Relaxed structures from a DFT study of one W atom on free-standing monolayer 1H-MoSe2 with O in place of one Se of the upper face

They can include metastable forms and reference structures, such as a clean host or a free molecule. Learned potentials proposed many of the starting structures, and made any amorphous part.

A slab (Mo27OSe53W, net moment 2 μB), relaxed in r2SCAN+rVV10:
82
Lattice="14.8664 8.5831 0 -14.8664 8.5831 0 0 0 17" pbc="T T F"
Se -1.826 3.364 6.377
Se 0.324 16.861 6.5
Se 1.489 2.776 6.786
Se -0.022 5.96 6.781
Se -11.425 8.523 6.805
Se 1.773 14.169 6.83
Se 4.929 2.857 6.881
Se -9.837 5.687 6.899
Se 3.261 5.724 6.876
Se 6.599 5.732 6.936
Se -6.595 5.755 6.937
Se -3.375 5.868 6.902
Se -8.223 8.6 6.931
Se 4.95 8.575 6.915
Se -1.688 8.699 6.95
Se 1.634 8.656 6.929
Se 3.33 11.417 6.927
Se 6.611 11.434 6.927
Se 9.841 11.429 6.906
Se 9.898 5.762 6.973
Se 8.301 8.587 6.973
Se -4.956 8.654 6.967
Se -6.611 11.471 6.96
Se -3.302 11.525 7.008
Se -0.038 11.494 6.969
Se -1.697 14.372 7.043
Se 11.818 8.733 7.269
W -0.805 1.552 7.624
Mo -0.108 4.061 8.361
Mo -13.132 9.306 8.41
Mo 3.22 3.775 8.488
Mo -3.366 3.87 8.454
Mo 1.615 6.71 8.54
Mo 0.256 15.189 8.509
Mo 3.366 15.219 8.526
Mo -6.617 3.839 8.586
Mo 6.555 3.815 8.577
Mo -8.246 6.687 8.586
Mo -4.968 6.735 8.612
Mo 4.91 6.662 8.56
Mo 8.233 6.674 8.633
Mo -1.657 6.753 8.55
Mo -9.92 9.531 8.553
Mo 3.312 9.532 8.586
Mo 6.589 9.525 8.588
Mo -6.616 9.565 8.618
Mo -3.322 9.603 8.645
Mo -0.013 9.588 8.615
Mo -4.992 12.442 8.646
Mo 1.687 12.375 8.591
Mo 4.975 12.388 8.583
Mo 9.86 9.613 8.682
Mo -1.64 12.466 8.661
Mo 11.407 6.683 8.753
Mo 13.374 8.536 9.392
O 0.395 16.838 9.673
Se -1.609 2.634 9.845
Se 1.484 2.762 9.989
Se 4.846 2.865 10.188
Se -4.937 2.953 10.24
Se -9.887 5.717 10.232
Se -3.279 5.708 10.198
Se -0.031 5.744 10.207
Se 3.23 5.658 10.173
Se 6.529 5.711 10.243
Se -11.569 8.55 10.21
Se -8.288 8.6 10.244
Se 1.648 8.584 10.237
Se 4.932 8.551 10.239
Se 6.61 11.442 10.245
Se -6.613 5.745 10.258
Se -4.97 8.621 10.293
Se -1.661 8.614 10.266
Se 8.181 8.601 10.284
Se 3.333 11.424 10.25
Se -6.676 11.463 10.27
Se -3.31 11.512 10.308
Se 0.02 11.484 10.288
Se 1.762 14.27 10.251
Se -1.565 14.495 10.276
Se 9.794 5.69 10.368
Se 11.241 8.539 10.623

A slab (Mo27OSe53W), relaxed in r2SCAN+rVV10:
82
Lattice="14.8664 8.5831 0 -14.8664 8.5831 0 0 0 17" pbc="T T F"
Se -0.064 0.281 6.319
Se -1.728 3.024 6.588
Se 11.493 8.598 6.606
Se -1.7 14.185 6.586
Se -5.003 2.9 6.702
Se 1.683 2.926 6.655
Se -3.348 5.81 6.73
Se -0.012 5.801 6.697
Se 8.236 8.553 6.722
Se -4.973 14.268 6.725
Se 3.312 5.71 6.754
Se 6.606 5.664 6.767
Se -6.645 5.751 6.815
Se 4.97 8.548 6.757
Se -4.992 8.622 6.819
Se -1.664 8.639 6.781
Se 1.65 8.6 6.774
Se -9.927 11.358 6.819
Se -6.617 11.413 6.816
Se -3.271 11.449 6.821
Se 6.597 11.436 6.796
Se -8.333 8.564 6.884
Se 3.33 11.438 6.857
Se 0.075 11.468 6.85
Se 4.923 14.277 6.922
Se -11.648 8.413 6.961
Se 1.656 14.322 7.037
Mo -0.301 15.666 8.013
Mo -1.684 1.078 8.152
Mo 1.427 1.043 8.286
Mo -3.33 3.866 8.338
Mo -0.029 3.858 8.297
Mo 9.913 9.547 8.329
Mo -3.27 15.271 8.3
Mo 3.278 3.8 8.412
Mo 4.968 6.641 8.417
Mo -4.961 6.7 8.449
Mo -1.665 6.702 8.394
Mo 1.644 6.67 8.397
Mo 8.275 6.655 8.397
Mo 3.34 9.47 8.44
Mo 6.631 9.497 8.417
Mo -4.944 12.41 8.444
Mo 8.27 12.388 8.429
Mo -8.255 6.645 8.537
Mo -10 9.501 8.525
Mo -6.638 9.536 8.502
Mo -0.001 9.532 8.461
Mo -3.307 9.552 8.47
Mo 5.014 12.344 8.532
Mo -8.273 12.369 8.459
Mo -1.591 12.431 8.461
Mo 1.719 12.294 8.589
Mo 3.415 15.07 8.778
O -0.189 0.254 9.257
Se -1.665 2.859 9.931
Se 11.649 8.637 9.907
Se -4.913 2.842 10.024
Se 1.538 2.867 10.007
Se -0.021 5.703 10.021
Se 9.986 5.775 10.038
Se 8.322 8.567 10.039
Se -1.467 14.493 10.028
W 0.96 15.843 10.024
Se 4.903 2.867 10.119
Se -6.547 5.69 10.128
Se -3.291 5.717 10.056
Se 3.287 5.703 10.064
Se 6.63 5.713 10.081
Se 1.657 8.536 10.09
Se 5.001 8.517 10.086
Se -4.958 8.591 10.133
Se -1.657 8.565 10.103
Se 6.695 11.362 10.121
Se -6.6 11.467 10.125
Se -3.276 11.491 10.106
Se -11.801 8.613 10.233
Se -8.304 8.584 10.172
Se 3.412 11.259 10.162
Se -0.013 11.411 10.163
Se 5.146 14.18 10.301
Se 2.076 13.833 10.681

A slab (Mo27OSe53W, net moment 2 μB), relaxed in r2SCAN+rVV10:
82
Lattice="14.8664 8.5831 0 -14.8664 8.5831 0 0 0 17" pbc="T T F"
Se -0.001 0.32 6.42
Se -1.709 2.961 6.771
Se 1.706 2.961 6.771
Se -0.001 5.784 6.844
Se -6.63 5.719 6.908
Se 6.627 5.719 6.908
Se -3.332 5.756 6.878
Se 3.33 5.756 6.878
Se -11.548 8.55 6.853
Se 11.546 8.55 6.853
Se -8.273 8.582 6.914
Se -4.976 8.587 6.92
Se -1.659 8.6 6.922
Se 1.657 8.6 6.922
Se 4.973 8.587 6.92
Se 8.271 8.582 6.914
Se -9.887 11.443 6.883
Se -6.592 11.442 6.927
Se 6.59 11.442 6.927
Se 9.885 11.443 6.883
Se -1.665 14.22 6.941
Se 1.663 14.22 6.941
Se -4.935 14.293 6.936
Se 4.933 14.293 6.936
Se -3.292 11.431 6.964
Se -0.001 11.43 7.002
Se 3.289 11.431 6.964
Mo -0.001 15.648 8.082
Mo -1.588 1.021 8.337
Mo 1.586 1.021 8.337
Mo -0.001 3.838 8.439
Mo -3.314 3.832 8.51
Mo 3.312 3.832 8.51
Mo -1.66 6.67 8.541
Mo 1.658 6.67 8.541
Mo -9.953 9.542 8.542
Mo 9.951 9.542 8.542
Mo -8.271 6.673 8.573
Mo -4.974 6.671 8.564
Mo 4.972 6.671 8.564
Mo 8.269 6.673 8.573
Mo -6.628 9.533 8.581
Mo -3.326 9.508 8.594
Mo -0.001 9.501 8.609
Mo 3.324 9.508 8.595
Mo 6.626 9.533 8.581
Mo -8.259 12.393 8.566
Mo -4.954 12.388 8.603
Mo 4.951 12.388 8.603
Mo 8.257 12.393 8.566
Mo -3.275 15.247 8.582
Mo 3.273 15.247 8.583
Mo -1.658 12.32 8.675
Mo 1.655 12.32 8.675
O -0.001 0.187 9.37
Se -1.611 2.829 10.093
Se 1.609 2.829 10.093
Se -11.717 8.626 10.147
Se 11.715 8.626 10.147
Se -4.925 2.86 10.199
Se 4.923 2.86 10.199
Se -9.909 5.74 10.235
Se -6.615 5.714 10.227
Se -3.304 5.703 10.199
Se -0.001 5.682 10.165
Se 3.302 5.703 10.199
Se 6.613 5.714 10.227
Se 9.907 5.74 10.235
Se -1.667 8.532 10.241
Se 1.665 8.532 10.241
Se -8.312 8.591 10.22
Se -4.99 8.556 10.24
Se 4.988 8.556 10.24
Se 8.31 8.591 10.22
Se -6.628 11.438 10.243
Se 6.626 11.438 10.243
Se -3.351 11.37 10.283
Se -0.001 11.365 10.309
Se 3.349 11.37 10.283
W -0.001 15.587 10.415
Se -1.87 14.114 10.579
Se 1.868 14.114 10.579

A slab (Mo27OSe53W, net moment 4 μB), relaxed in r2SCAN+rVV10:
82
Lattice="14.8664 8.5831 0 -14.8664 8.5831 0 0 0 17" pbc="T T F"
W -0.001 15.179 5.979
Se -0.001 0.141 7.261
Se -1.736 14.244 7.53
Se 1.734 14.244 7.529
Se -1.676 2.878 7.63
Se 1.674 2.878 7.63
Se -11.545 8.616 7.612
Se 11.543 8.616 7.612
Se -4.971 2.874 7.681
Se 4.969 2.874 7.681
Se -9.878 5.718 7.659
Se -6.602 5.725 7.702
Se -3.31 5.722 7.697
Se -0.001 5.729 7.676
Se 3.308 5.722 7.697
Se 6.6 5.725 7.703
Se 9.876 5.718 7.659
Se -8.253 8.589 7.692
Se -4.96 8.576 7.709
Se -1.659 8.568 7.698
Se 1.657 8.568 7.698
Se 4.958 8.576 7.709
Se 8.251 8.589 7.692
Se -6.609 11.441 7.699
Se -3.317 11.418 7.678
Se -0.001 11.401 7.651
Se 3.315 11.418 7.678
Se 6.607 11.441 7.699
Mo -0.001 15.384 9.124
Mo -1.562 0.902 9.196
Mo 1.56 0.902 9.195
Mo -3.302 3.796 9.333
Mo -0.001 3.788 9.292
Mo 3.3 3.796 9.333
Mo -11.565 6.705 9.267
Mo -8.265 6.68 9.347
Mo 8.263 6.68 9.347
Mo 11.563 6.705 9.267
Mo -9.931 9.547 9.323
Mo -0.001 9.527 9.346
Mo 9.929 9.547 9.323
Mo -4.945 12.407 9.337
Mo -1.633 12.389 9.3
Mo 1.631 12.389 9.3
Mo 4.943 12.407 9.337
Mo -6.61 3.816 9.357
Mo 6.608 3.816 9.357
Mo -4.954 6.669 9.367
Mo -1.65 6.659 9.353
Mo 1.648 6.659 9.353
Mo 4.952 6.669 9.367
Mo -6.612 9.538 9.362
Mo -3.304 9.534 9.358
Mo 3.302 9.533 9.358
Mo 6.61 9.538 9.362
O -0.001 17.153 10.159
Se -1.611 2.755 10.934
Se 1.609 2.755 10.934
Se -11.672 8.59 10.923
Se 11.669 8.59 10.923
Se -1.569 14.403 10.858
Se 1.567 14.403 10.858
Se -6.62 5.723 11.017
Se -3.293 5.69 11.011
Se -0.001 5.669 10.991
Se 3.291 5.69 11.011
Se 6.618 5.723 11.017
Se -9.96 5.75 10.976
Se 9.958 5.75 10.976
Se -8.294 8.59 11.003
Se -4.956 8.584 11.021
Se -1.648 8.573 11.011
Se 1.646 8.573 11.011
Se 4.954 8.584 11.021
Se 8.292 8.59 11.003
Se -9.926 11.432 11.001
Se 9.924 11.432 11.001
Se -6.593 11.456 11.01
Se -3.275 11.473 10.99
Se -0.001 11.464 10.979
Se 3.273 11.473 10.99
Se 6.591 11.456 11.01

A slab (Mo27OSe53W, net moment 2 μB), relaxed in r2SCAN+rVV10:
82
Lattice="14.8664 8.5831 0 -14.8664 8.5831 0 0 0 17" pbc="T T F"
Se -14.397 8.805 6.198
Se 1.639 2.977 7.242
Se -11.487 8.577 7.222
Se 11.703 8.595 7.242
Se -1.944 14.207 7.22
Se 4.93 2.902 7.322
Se -9.818 5.683 7.321
Se 3.279 5.778 7.338
Se -3.471 11.373 7.336
Se 3.475 11.369 7.28
Se 1.815 14.25 7.254
Se -4.905 2.885 7.401
Se -1.706 2.897 7.377
Se -6.571 5.722 7.375
Se 6.576 5.733 7.365
Se 9.802 5.714 7.369
Se -3.303 5.759 7.4
Se -0.03 5.794 7.356
Se -8.258 8.585 7.355
Se -4.988 8.574 7.407
Se 4.984 8.571 7.373
Se 8.295 8.593 7.373
Se -1.665 8.654 7.399
Se 1.631 8.659 7.371
Se -6.675 11.44 7.38
Se 6.697 11.43 7.356
Se 0.006 11.65 7.475
W -0.701 16.3 7.895
Mo 1.561 0.938 8.682
Mo -11.475 6.711 8.921
Mo -6.567 3.819 9.04
Mo -0.024 3.841 8.968
Mo 3.262 3.843 8.965
Mo 6.549 3.826 9.023
Mo -8.24 6.668 9.011
Mo -1.662 6.734 9.047
Mo 1.641 6.728 9.007
Mo 4.935 6.671 9.023
Mo 8.215 6.687 9.037
Mo 11.424 6.724 9.002
Mo -6.657 9.543 9.043
Mo 3.342 9.543 9.026
Mo 6.644 9.539 9.025
Mo 9.964 9.537 9.03
Mo -9.962 9.564 8.957
Mo -0.006 9.611 9.043
Mo 2.022 12.349 9.012
Mo 5.042 12.352 9.01
Mo -0.006 13.922 8.972
Mo -1.767 1.078 9.088
Mo -3.286 3.866 9.079
Mo -4.961 6.681 9.06
Mo -3.354 9.548 9.069
Mo -1.987 12.338 9.065
Mo -5.04 12.385 9.05
O 14.79 8.592 9.566
Se 1.587 2.719 10.511
Se -11.742 8.617 10.496
Se 4.87 2.861 10.645
Se -9.895 5.726 10.64
Se 0.028 11.602 10.608
Se -4.928 2.86 10.703
Se -6.615 5.725 10.703
Se 0.013 5.737 10.655
Se 3.257 5.715 10.662
Se 6.562 5.724 10.694
Se 9.842 5.737 10.697
Se -3.292 5.775 10.728
Se -8.349 8.591 10.659
Se -5.013 8.58 10.715
Se -1.639 8.643 10.708
Se 1.644 8.632 10.678
Se 4.98 8.567 10.679
Se 8.286 8.607 10.685
Se 11.562 8.605 10.729
Se -6.703 11.445 10.704
Se 6.671 11.435 10.694
Se -1.789 14.346 10.668
Se 1.767 14.336 10.652
Se -1.584 2.951 10.78
Se -3.458 11.401 10.802
Se 3.468 11.389 10.758

A slab (Mo27OSe53W, net moment 2 μB), relaxed in r2SCAN+rVV10:
82
Lattice="14.8664 8.5831 0 -14.8664 8.5831 0 0 0 17" pbc="T T F"
Se -1.661 3.338 6.607
Se 11.412 8.385 6.712
Se -3.346 5.989 6.807
Se -6.603 5.736 6.883
Se 0.04 5.817 6.938
Se -11.5 8.509 6.912
Se 8.173 8.488 6.903
Se -4.974 8.705 6.928
Se -1.632 8.684 6.933
Se 3.323 11.404 6.947
Se 6.613 11.375 6.91
Se 9.933 11.39 6.888
Se 4.992 14.253 6.931
Se 4.902 2.842 7.04
Se 3.289 5.626 7.034
Se 6.572 5.677 7.02
Se 4.939 8.51 6.992
Se -8.249 8.599 6.962
Se 1.676 8.573 6.977
Se -6.637 11.488 6.997
Se -3.293 11.503 6.978
Se 0.031 11.454 6.963
Se -4.97 14.272 6.986
Se -1.563 14.305 6.979
Se 1.674 14.304 6.966
Se 1.609 2.712 7.097
Se -0.221 0.187 7.254
Mo -2.477 1.591 8.08
Mo -3.315 4.119 8.429
Mo -4.98 6.776 8.545
Mo 9.839 9.359 8.528
Mo 8.266 12.383 8.518
Mo -0.103 3.92 8.597
Mo -8.227 6.653 8.577
Mo 1.657 6.672 8.648
Mo 8.243 6.659 8.649
Mo -1.667 6.777 8.565
Mo -9.904 9.481 8.649
Mo 3.318 9.518 8.632
Mo 6.618 9.487 8.614
Mo -6.61 9.576 8.624
Mo -3.295 9.593 8.609
Mo 0.024 9.558 8.622
Mo 4.994 12.344 8.587
Mo -1.607 12.407 8.637
Mo 1.7 12.379 8.617
Mo -3.25 15.198 8.598
Mo 3.377 15.209 8.617
Mo 3.236 3.729 8.703
Mo 4.931 6.623 8.681
Mo -13.016 9.235 8.719
Mo -8.289 12.375 8.687
Mo -4.958 12.413 8.657
Mo 0.097 15.223 8.681
W -0.606 1.157 9.585
O 0.482 16.78 10.005
Se -4.896 2.842 10.055
Se -6.57 5.694 10.201
Se -3.356 5.878 10.217
Se 11.783 8.626 10.189
Se 6.674 11.424 10.23
Se 5.032 14.236 10.25
Se 1.421 2.642 10.337
Se -1.824 3.198 10.29
Se 3.257 5.662 10.336
Se 6.603 5.703 10.334
Se 9.951 5.749 10.299
Se -0.043 5.791 10.27
Se -8.213 8.54 10.269
Se -4.957 8.63 10.257
Se -1.648 8.633 10.265
Se 1.662 8.588 10.294
Se 4.963 8.566 10.297
Se 8.269 8.562 10.31
Se -9.947 11.381 10.333
Se -6.606 11.447 10.322
Se 0.042 11.447 10.287
Se 3.353 11.424 10.273
Se -3.277 11.468 10.295
Se 1.739 14.238 10.304
Se -1.593 14.313 10.296
Se -11.405 8.434 10.393
